Relaxed structures: amorphous Sr42Al32Hf26 oxynitride with 23% N

A learned potential made each cell by melting and quenching, and DFT then relaxed it at 0 K.

A cell of the glass, with its volume free (Al15Hf11N13O44Sr19), relaxed in r2SCAN+rVV10:
102
Lattice="11.5506 0 0 0 11.5506 0 0 0 11.5506" pbc="T T T"
Sr 8.193 7.17 0.124
Al 1.625 5.236 0.233
O 0.117 0.788 0.276
Al 1.931 8.558 0.349
O 5.308 10.629 0.286
Sr 4.489 6.946 0.448
O 0.375 4.032 0.538
O 3.171 4.422 0.478
Al 3.501 11.008 0.577
Sr 9.612 2.183 0.67
O 3.759 1.194 0.824
Al 7.127 4.066 0.897
O 9.019 11.35 0.899
O 1.596 6.85 1.088
N 2.65 9.747 1.64
O 6.688 5.628 1.679
N 7.183 2.485 1.903
Sr 10.54 5.575 1.9
Sr 10.682 10.001 1.934
O 9.436 7.767 2.18
Sr 6.999 11.472 2.256
Sr 4.693 2.662 2.53
N 9.914 3.431 2.839
O 3.885 6.483 2.82
Sr 0.587 2.632 2.978
Hf 1.96 6.967 3.195
Al 1.855 10.246 3.257
O 0.951 5.321 3.415
O 6.543 7.976 3.421
O 0.566 11.481 3.439
Hf 5.688 6.064 3.475
O 0.906 8.69 3.521
Hf 8.12 3.351 3.651
O 8.65 10.256 3.662
Hf 8.467 8.32 3.766
O 4.95 0.697 4.056
N 6.064 4.167 4.176
O 2.845 10.407 4.76
Sr 10.102 0.182 4.859
O 8.5 1.929 5.045
Sr 5.028 9.048 5.052
O 2.333 7.059 5.189
Al 3.76 0.288 5.324
N 8.514 4.678 5.449
O 0.046 2.69 5.512
N 5.287 6.555 5.546
N 9.295 7.743 5.51
Sr 0.914 5.041 5.84
Sr 6.233 1.694 5.879
Sr 0.892 8.936 6.03
Hf 6.421 4.938 6.134
N 3.024 1.771 6.223
Al 3.62 6.543 6.294
Hf 9.698 3.134 6.373
O 4.895 11.056 6.566
O 10.176 10.131 6.709
Hf 9.126 6.143 6.803
Hf 1.061 1.566 6.916
Al 8.905 8.943 6.863
O 7.168 9.354 6.893
O 5.497 3.528 7.263
O 10.58 4.801 7.341
N 2.912 5.168 7.257
N 10.344 1.275 7.485
O 3.606 7.908 7.476
O 1.051 11.131 7.453
Al 6.288 10.693 7.621
O 7.293 0.529 7.723
Hf 3.491 3.299 7.675
N 7.394 5.919 7.711
O 8.421 3.029 7.937
Al 10.868 11.139 7.974
O 9.451 7.954 8.249
Al 8.689 1.358 8.381
O 1.533 2.697 8.4
Sr 5.894 7.608 8.419
O 0.835 7.814 8.359
Sr 3.106 10.063 8.649
Hf 2.603 6.738 9.046
O 5.54 10.228 9.133
Sr 6.988 4.23 9.303
O 4.016 2.828 9.615
Hf 10.918 8.32 9.593
N 10.63 10.555 9.685
Sr 10.745 4.633 9.819
O 4.424 5.703 9.756
O 8.499 1.124 10.107
O 1.475 5.426 10.051
N 2.935 8.137 10.441
O 7.941 9.775 10.551
O 2.316 11.162 10.646
Sr 5.727 1.299 10.734
Al 4.253 4.225 10.668
O 10.396 6.837 10.732
Al 6.212 9.637 10.675
Al 9.063 11.077 10.711
O 6.15 7.917 10.795
Al 0.529 10.951 10.876
Sr 1.931 2.16 10.954
O 5.768 3.724 11.37
O 8.501 4.461 11.361
O 0.351 9.226 11.436

A cell of the glass, with its volume free (Al13Hf12N13O42Sr18), relaxed in r2SCAN+rVV10:
98
Lattice="11.4244 0 0 0 11.4244 0 0 0 11.4244" pbc="T T T"
Hf 8.803 10.407 0.214
O 6.647 1.75 0.525
Sr 4.132 1.354 0.586
N 6.379 5.748 0.551
N 10.697 9.734 0.711
N 8.141 8.543 1.044
Sr 4.041 8.708 0.995
N 0.23 7.132 1.09
Hf 7.077 3.68 1.256
O 3.344 6.332 1.396
Al 7.369 6.964 1.437
O 4.791 3.706 1.491
O 8.997 3.444 1.728
Hf 9.918 8.142 1.946
O 8.151 11.293 1.937
Al 6.673 0.786 1.958
O 8.899 6.326 2.201
O 5.312 11.169 2.214
N 2.221 1.112 2.329
O 1.228 4.573 2.301
Hf 4.95 5.533 2.358
Hf 1.596 6.668 2.468
O 6.023 7.381 2.618
O 2.538 8.392 2.932
O 6.766 2.061 3.121
O 6.808 4.757 3.121
Sr 6.891 9.533 3.076
Sr 9.367 1.555 3.233
Hf 1.632 2.801 3.231
Sr 10.299 4.729 3.421
Sr 1.22 10.361 3.416
O 9.399 8.758 3.79
Sr 4.203 1.022 4.197
O 4.199 5.393 4.187
N 11.409 2.528 4.319
O 0.637 6.678 4.326
Sr 7.794 6.746 4.546
O 10.6 11.255 4.494
Hf 6.814 3.432 4.721
O 2.782 3.257 4.788
O 8.441 2.577 5.339
Sr 3.161 7.472 5.35
O 7.349 10.109 5.419
Al 4.135 4.154 5.542
Hf 9.415 10.009 5.518
O 9.869 5.728 5.56
O 4.408 10.294 5.706
N 5.288 2.675 5.763
Al 11.018 7.037 5.782
O 1.637 9.318 5.771
O 1.936 0.587 5.918
Hf 11.396 1.204 5.917
O 6.92 5.098 5.998
O 5.834 7.698 5.994
Sr 1.054 4.433 6.062
Al 5.87 9.433 6.281
Al 2.751 10.491 6.388
O 10.012 8.359 6.473
Sr 7.18 0.901 6.854
N 4.07 5.454 6.919
Al 5.789 6.132 6.913
O 11.015 2.831 7.042
O 0.713 6.757 7.124
N 9.883 11.216 7.106
Sr 8.971 4.224 7.311
O 6.308 9.727 7.899
Sr 0.43 9.487 7.958
O 2.807 10.381 8.118
Sr 3.763 1.662 8.181
N 2.18 3.533 8.177
O 8.673 2.063 8.326
Al 3.241 4.983 8.489
O 6.722 6.34 8.465
Sr 8.237 8.304 8.606
Al 9.884 0.774 8.691
O 0.207 1.005 8.896
Hf 0.463 3.051 8.945
Al 0.542 6.375 8.854
O 10.88 4.95 8.982
N 6.045 0.908 9.133
O 2.162 6.047 9.46
Al 6.033 10.523 9.461
O 4.439 4.42 9.73
O 11.205 7.798 9.662
Al 3.004 10.442 9.863
Hf 7.606 1.788 10.057
Hf 6.228 5.176 10.058
O 7.498 9.848 10.19
O 2.759 0.7 10.275
O 4.618 9.975 10.392
N 9.304 0.606 10.462
N 7.628 3.834 10.504
O 1.863 9.421 10.776
O 0.52 3.164 10.963
Al 0.393 8.511 11.222
Sr 0.559 0.673 11.378
Sr 2.555 4.5 11.42
Sr 10.169 4.756 11.41

A cell of the glass, with its volume free (Al14Hf11N12O43Sr18), relaxed in r2SCAN+rVV10:
98
Lattice="11.3332 0 0 0 11.3332 0 0 0 11.3332" pbc="T T T"
O 3.912 10.936 0.086
O 10.305 4.641 0.155
O 8.113 6.403 0.16
Hf 10.111 6.726 0.196
N 3.892 7.21 0.259
Sr 3.952 2.374 0.597
Sr 11.313 2.369 0.69
Al 2.224 10.894 0.702
O 3.213 4.561 0.835
Al 4.704 5.681 0.836
O 1.516 9.295 0.906
O 8.919 2.01 0.987
Sr 7.951 4.169 1.257
Sr 7.531 8.573 1.596
Hf 2.875 7.94 1.839
Al 4.506 10.878 1.751
O 5.592 0.913 1.88
O 9.975 7.577 1.969
O 2.785 0.211 2.31
O 8.613 10.664 2.325
Al 9.007 1.065 2.381
O 5.576 6.014 2.392
Al 2.517 4.54 2.479
O 0.967 3.634 2.649
N 4.353 9.296 2.614
O 10.725 0.971 2.899
Sr 11.063 9.657 2.977
O 6.576 3.42 3.082
N 2.524 6.246 3.092
N 3.846 3.321 3.205
O 9.252 4.087 3.464
Hf 5.281 1.95 3.687
O 1.834 8.678 3.656
Al 10.959 3.921 3.787
Hf 5.238 4.833 4
N 8.235 1.351 4.099
Al 8.237 10.767 4.1
Hf 3.093 10.165 4.192
Sr 2.01 1.871 4.277
Sr 9.181 6.577 4.257
Sr 5.477 7.966 4.286
N 7.592 9.119 4.497
O 4.343 0.427 4.642
Al 10.136 1.176 4.603
O 11.277 5.417 4.621
Hf 1.302 6.88 4.748
O 7.11 5.37 4.822
Hf 7.784 3.388 4.886
O 11.094 2.594 5.002
O 1.414 10.983 4.994
O 11.061 8.267 5.29
N 9.781 10.86 5.359
N 5.689 2.995 5.535
O 4.556 6.067 5.457
O 3.865 9.178 5.745
Hf 8.714 9.142 6.261
O 2.706 2.621 6.518
Hf 0.26 10.222 6.47
O 8.781 3.203 6.617
N 1.788 6.142 6.566
O 8.751 7.229 6.616
Sr 5.441 0.094 6.898
Al 4.334 3.146 6.86
Sr 0.668 3.875 6.89
Al 3.542 6.089 6.897
Sr 6.502 6.602 7.081
Al 3.207 8.997 7.405
O 1.459 9.045 7.619
O 7.431 9.995 7.625
O 0.303 0.426 7.74
O 4.328 4.715 7.785
Sr 10.953 7.114 7.812
O 10.082 9.441 7.788
Sr 9.194 0.853 7.857
O 3.948 7.475 7.979
O 4.794 2.158 8.326
Al 8.637 3.868 8.276
O 3.814 10.399 8.266
O 10.253 4.547 8.544
N 7.341 5.087 8.606
Sr 2.381 1.243 8.696
N 7.748 2.475 9.231
Hf 6.079 3.613 9.181
O 6.805 7.65 9.364
Hf 8.19 9.257 9.469
O 1.26 3.547 9.76
Sr 0.096 10.051 9.837
Sr 2.812 5.687 9.87
O 9.171 10.96 9.907
Al 11.252 4.635 9.979
Al 7.011 6.073 10.127
Sr 4.788 8.963 10.076
O 0.413 6.345 10.162
O 9.743 8.205 10.234
N 5.756 4.739 10.92
O 1.325 0.609 11.009
Sr 7.413 0.772 11.041
O 6.95 9.757 10.955

A cell of the glass, with its volume free (Al14Hf12N14O43Sr19), relaxed in r2SCAN+rVV10:
102
Lattice="11.5288 0 0 0 11.5288 0 0 0 11.5288" pbc="T T T"
Sr 5.203 2.767 0.053
N 7.498 6.724 0.442
Sr 1.3 4.215 0.723
Sr 1.176 9.854 0.719
O 3.794 9.156 1.012
O 2.531 0.327 1.115
Hf 9.273 6.373 1.226
O 1.669 7.316 1.194
Hf 4.397 11.107 1.376
Hf 5.855 6.064 1.658
O 10.153 1.297 1.875
O 5.095 1.391 2.144
O 5.742 4.123 2.096
Al 3.112 7.912 2.075
Sr 9.175 10.428 2.07
Sr 7.92 2.579 2.334
O 9.747 7.881 2.365
O 8.794 4.928 2.502
N 2.42 3.301 2.687
O 0.04 10.174 2.738
Sr 0.84 1.25 2.802
O 4.069 6.605 2.829
O 11.448 4.585 2.953
O 7.587 0.24 3.053
O 4.951 10.593 3.233
Hf 4.268 2.935 3.338
O 6.756 6.899 3.309
Sr 0.504 7.303 3.424
O 2.61 8.742 3.538
Al 5.978 0.51 3.639
Al 9.918 4.548 3.819
Al 1.318 4.107 3.966
O 6.267 2.261 4.319
Sr 5.297 8.414 4.336
Al 11.4 10.199 4.446
Al 3.475 5.859 4.511
Sr 8.64 7.745 4.522
O 9.096 3.198 4.558
O 4.464 4.397 4.674
O 3.824 1.484 4.773
Sr 6.833 4.783 4.802
O 9.677 10.419 4.829
N 1.737 5.603 4.938
Sr 3.205 10.658 5.028
O 0.897 11.527 4.976
O 0.848 2.833 5.143
O 9.864 5.788 5.089
Sr 8.485 0.936 5.207
O 6.113 11.498 5.397
O 11.505 8.842 5.61
O 4.228 6.801 5.768
Al 0.644 1.366 6.064
Hf 5.287 1.856 6.196
O 6.923 7.332 6.342
Sr 11.455 6.614 6.636
O 10.503 1.341 6.711
O 4.85 9.273 6.723
O 6.739 3.298 6.836
Hf 9.871 9.85 6.848
Al 6.036 10.58 6.913
Sr 9.394 3.607 6.953
Sr 2.075 4.051 7.075
N 7.826 10.136 7.301
Hf 5.074 7.263 7.473
N 4.11 2.879 7.566
O 9.495 7.976 7.554
Al 7.716 8.273 7.635
N 1.565 1.175 7.675
N 5.154 0.366 7.825
O 11.291 4.717 8.141
Al 5.606 3.759 8.188
Sr 1.828 9.552 8.438
N 10.968 10.451 8.369
Hf 3.456 1.258 8.602
Hf 11.23 0.859 8.677
N 5.122 5.461 8.652
O 3.563 7.662 8.875
N 6.679 7.916 9.07
O 9.34 1.94 9.214
O 6.376 2.803 9.496
N 8.408 4.833 9.579
Sr 7.287 0.208 9.697
Al 8.062 3.074 9.936
Hf 10.408 4.86 9.939
Al 3.77 6.123 9.881
O 2.892 11.067 9.945
Hf 6.758 6.182 10.112
Sr 9.91 8.894 10.074
O 2.072 5.757 10.334
O 0.802 8.532 10.272
Sr 4.814 9.199 10.316
O 3.123 2.176 10.457
N 0.34 0.825 10.707
Al 2.121 0.811 10.968
Al 1.013 7 11.063
O 10.732 3.411 11.204
N 10.786 6.385 11.242
O 9.23 11.019 11.181
N 4.915 6.159 11.321
O 5.6 11.243 11.388
Hf 10.013 1.394 11.476
O 8.016 2.244 11.483

A cell of the glass, with its volume free (Al14Hf11N12O43Sr18), relaxed in r2SCAN+rVV10:
98
Lattice="11.3381 0 0 0 11.3381 0 0 0 11.3381" pbc="T T T"
O 6.026 10.239 0.027
O 0.896 7.714 0.137
O 3.589 0.594 0.543
O 0.406 2.369 0.727
O 3.785 3.517 0.7
N 9.319 0.428 0.81
Al 10.569 7.451 0.758
Sr 8.23 5.001 0.875
Sr 7.689 8.781 1.322
Sr 6.892 1.026 1.425
Sr 1.687 5.478 1.393
N 10.555 5.819 1.549
Al 1.566 8.812 1.539
Hf 4.258 10.285 1.583
Al 10.357 1.746 1.664
N 10.901 9.002 1.844
O 4.207 5.881 1.978
O 6.688 3.386 2.213
O 5.274 8.643 2.196
Al 10.049 10.638 2.189
O 2.383 10.268 2.326
Sr 2.039 1.62 2.436
O 9.539 3.241 2.401
O 7.277 6.601 2.367
Al 5.56 6.928 2.416
O 5.231 0.011 2.925
N 11.043 0.64 3.061
N 1.694 7.626 3.065
O 1.055 4.159 3.348
Hf 10.581 4.932 3.319
O 8.725 9.987 3.28
Al 11.227 7.997 3.435
Sr 4.591 3.937 3.485
Hf 7.868 3.155 3.736
O 8.353 1.354 4.192
O 10.221 6.756 4.179
O 5.35 6.921 4.212
Hf 3.282 7.046 4.366
O 2.989 2.447 4.469
Sr 5.798 9.539 4.489
Al 10.127 1.095 4.551
Sr 1.754 10.237 4.616
O 9.029 4.462 4.746
Sr 7.812 6.665 4.823
O 10.983 9.098 4.845
Al 9.356 9.797 4.935
O 6.464 3.389 5.192
O 10.937 2.366 5.44
Hf 1.703 3.915 5.386
N 3.133 5.35 5.407
N 3.408 8.527 5.713
O 7.954 9.039 5.7
O 9.776 11.262 5.859
Al 10.085 3.767 6.131
N 0.093 4.908 6.355
Sr 7.494 0.971 6.504
Sr 4.1 1.844 6.552
O 2.69 11.235 6.636
Sr 11.151 7.349 6.658
O 5.675 10.361 6.72
Al 7.173 3.913 6.771
O 7.114 5.626 6.986
O 2.132 2.908 7.096
O 8.744 3.12 7.078
Sr 4.725 6.116 7.315
Sr 0.632 1.033 7.393
Hf 3.737 9.724 7.366
Hf 7.494 9.426 7.735
O 6.195 2.826 7.761
O 9.225 8.512 8.108
Sr 1.23 4.443 8.67
O 1.923 9.561 8.722
O 0.659 6.796 8.759
O 3.849 7.832 8.764
O 6.469 8.157 8.818
N 7.693 11.127 8.865
Sr 8.222 6.463 9.106
O 11.18 2.526 9.224
N 4.495 10.584 9.227
Al 6.176 3.313 9.467
O 4.968 4.587 9.474
Sr 8.911 2.014 9.688
Al 6.064 0.072 9.817
Hf 1.996 7.741 9.75
O 2.546 1.844 9.982
O 7.693 4.08 10.008
Sr 9.968 9.931 10.104
O 0.642 0.04 10.204
Hf 5.033 8.656 10.236
Hf 2.669 10.863 10.173
N 5.767 1.807 10.446
Al 0.797 1.776 10.473
O 2.731 5.909 10.512
Al 4.017 2.088 11.008
O 9.167 7.7 11.079
Hf 4.425 5.326 11.231
O 5.672 6.956 11.258
N 3.133 9.127 11.311

A cell of the glass, with its volume free (Al15Hf11N13O44Sr19), relaxed in r2SCAN+rVV10:
102
Lattice="11.466 0 0 0 11.466 0 0 0 11.466" pbc="T T T"
Al 3.536 3.054 0.011
Sr 1.747 9.115 0.141
O 5.607 10.907 0.146
Al 4.066 0.421 0.193
N 9.785 5.987 0.522
Hf 10.351 10.821 0.531
Sr 0.861 5.068 0.906
Hf 7.981 5.223 1.049
Sr 7.068 1.812 1.239
O 2.743 3.369 1.564
Sr 6.541 9.288 1.727
O 8.845 9.984 1.747
O 0.377 10.24 1.754
O 3.527 0.088 1.87
Sr 1.297 1.187 1.945
O 3.287 8.654 1.999
O 10.083 0.912 2.147
O 7.251 6.826 2.084
O 3.651 5.932 2.306
O 7.676 3.847 2.546
Sr 9.537 7.602 2.56
N 0.768 6.99 2.71
Al 2.558 7.235 2.89
Al 3.576 10.147 2.927
O 5.295 3.031 2.962
Hf 3.639 4.035 3.22
O 0.57 4.115 3.243
Sr 9.862 3.121 3.305
Hf 8.899 11.197 3.364
O 7.579 1.249 3.563
Al 0.169 5.756 3.901
Sr 5.483 6.983 3.908
Al 6.89 2.958 4.003
Sr 0.585 9.207 3.952
O 7.749 9.651 4.036
N 5.012 9.992 4.116
O 2.424 10.687 4.244
Sr 4.33 1.067 4.307
O 2.547 2.73 4.424
N 9.89 5.858 4.385
N 2.811 7.7 4.679
Al 1.043 3.544 4.908
O 3.899 5.16 4.926
O 10.184 10.791 4.861
O 8.261 3.452 5.099
Al 8.482 5.183 5.327
O 11.318 2.376 5.394
O 5.79 2.673 5.389
O 6.869 5.989 5.45
Hf 3.631 9.282 5.599
N 1.015 5.303 5.671
Al 2.672 6.191 5.726
Hf 6.654 9.953 5.699
O 11.042 8.367 6.083
Sr 1.054 0.449 6.265
Al 9.864 9.689 6.272
O 7.104 0.328 6.462
Sr 9.266 1.638 6.526
N 5.353 8.461 6.516
Hf 10.746 6.4 6.58
N 8.223 9.045 6.745
O 4.375 0.857 6.814
Al 5.956 1.635 6.771
Sr 5.18 4.585 6.889
N 8.879 5.694 7.063
Hf 7.424 7.17 7.09
N 2.584 10.019 7.207
O 3.304 6.404 7.391
O 10.505 10.702 7.561
Al 4.569 7.552 8.035
O 6.303 2.731 8.082
Sr 0.722 9 8.344
Hf 3.552 11.293 8.338
O 1.971 1.139 8.513
N 6.064 6.522 8.498
N 11.195 6.65 8.51
O 9.139 2.205 8.774
O 5.537 10.661 8.864
Sr 7.981 4.37 9.036
Sr 1.614 5.14 8.956
Sr 8.65 9.96 9.129
O 8.528 7.512 9.493
O 3.967 8.287 9.546
Sr 6.663 1.117 9.762
Al 6.92 7.097 10.035
Al 1.256 1.605 10.056
O 0.313 3.166 10.161
Al 5.023 9.67 10.271
Hf 10.478 7.128 10.394
O 3.403 10.686 10.427
Hf 9.946 2.087 10.513
O 3.32 4.479 10.539
O 10.591 9.167 10.688
N 11.458 0.621 10.898
O 1.044 6.928 10.868
O 6.175 8.414 10.915
O 8.717 0.414 10.985
O 6.755 5.601 10.989
O 2.594 1.574 11.199
Sr 4.333 6.437 11.348
O 5.002 2.035 11.416
O 8.564 3.309 11.402
